Relaxed crystal structures

Cs2PbTe2 (P-1), relaxed in r2SCAN:
{"group": "P-1", "cell": {"a": 9.4, "b": 10.927, "c": 14.135, "alpha": 91.77, "beta": 79.51, "gamma": 50.34}, "sites": [["Cs", "2i", -0.0262, 0.5039, 0.1583], ["Cs", "2i", 0.022, 1.0174, 0.2078], ["Cs", "2i", 0.3474, 0.2841, 0.4422], ["Cs", "2i", 0.5545, 0.5048, 0.8541], ["Pb", "2i", 0.2531, 0.7336, 0.4754], ["Pb", "2i", 0.3608, 0.0023, 0.9037], ["Te", "2i", -0.0481, 0.2407, 0.9924], ["Te", "2i", 0.0212, 0.7088, 0.3784], ["Te", "2i", 0.3323, 0.5444, 0.6421], ["Te", "2i", 0.5278, 0.7989, 0.0569]]}

Cs2PbTe2 (Ibam), relaxed in r2SCAN:
{"group": "Ibam", "cell": {"a": 8.311, "b": 15.761, "c": 7.873}, "sites": [["Cs", "8j", 0.1737, 0.3559, 0], ["Pb", "4a", 0, 0, 0.25], ["Te", "8j", 0.2096, 0.1111, 0]]}

Li2PbO2 (P-1), relaxed in HSEsol:
{"group": "P-1", "cell": {"a": 6.162, "b": 6.543, "c": 7.669, "alpha": 92.81, "beta": 105.16, "gamma": 116.08}, "sites": [["Li", "2i", 0.0639, 0.3634, 0.0173], ["Li", "2i", 0.0855, 0.7516, 0.6577], ["Li", "2i", 0.2714, 0.5051, 0.6756], ["Li", "2i", 0.3783, 0.5541, 0.3851], ["Pb", "2i", 0.2555, 0.0105, 0.3413], ["Pb", "2i", 0.4743, 0.2383, 0.9538], ["O", "2i", 0.1418, 0.5989, 0.8604], ["O", "2i", 0.232, 0.2789, 0.4916], ["O", "2i", 0.3277, 0.7835, 0.5386], ["O", "2i", 0.3966, 0.4329, 0.1517]]}

K2PbOTe (P-1), relaxed in r2SCAN:
{"group": "P-1", "cell": {"a": 10.022, "b": 10.399, "c": 11.226, "alpha": 77.04, "beta": 53.35, "gamma": 49.96}, "sites": [["K", "2i", 0.0347, 0.4573, 0.2748], ["K", "2i", 0.2777, 0.8118, 0.0315], ["K", "2i", 0.4921, 0.193, 0.4496], ["K", "2i", 0.2852, 0.448, 0.8785], ["Pb", "2i", 0.2719, 0.6831, 0.5298], ["Pb", "2i", 0.587, -0.0024, 0.8222], ["Te", "2i", 0.1902, 0.1552, 0.8464], ["Te", "2i", 0.2751, 0.5624, 0.3107], ["O", "2i", 0.3746, 0.4442, 0.6097], ["O", "2i", 0.5807, 0.8192, -0.0261]]}

Rb2PbTe2 (Ibam), relaxed in r2SCAN:
{"group": "Ibam", "cell": {"a": 8.254, "b": 14.913, "c": 7.669}, "sites": [["Rb", "8j", 0.1675, 0.3582, 0], ["Pb", "4a", 0, 0, 0.25], ["Te", "8j", 0.2223, 0.114, 0]]}
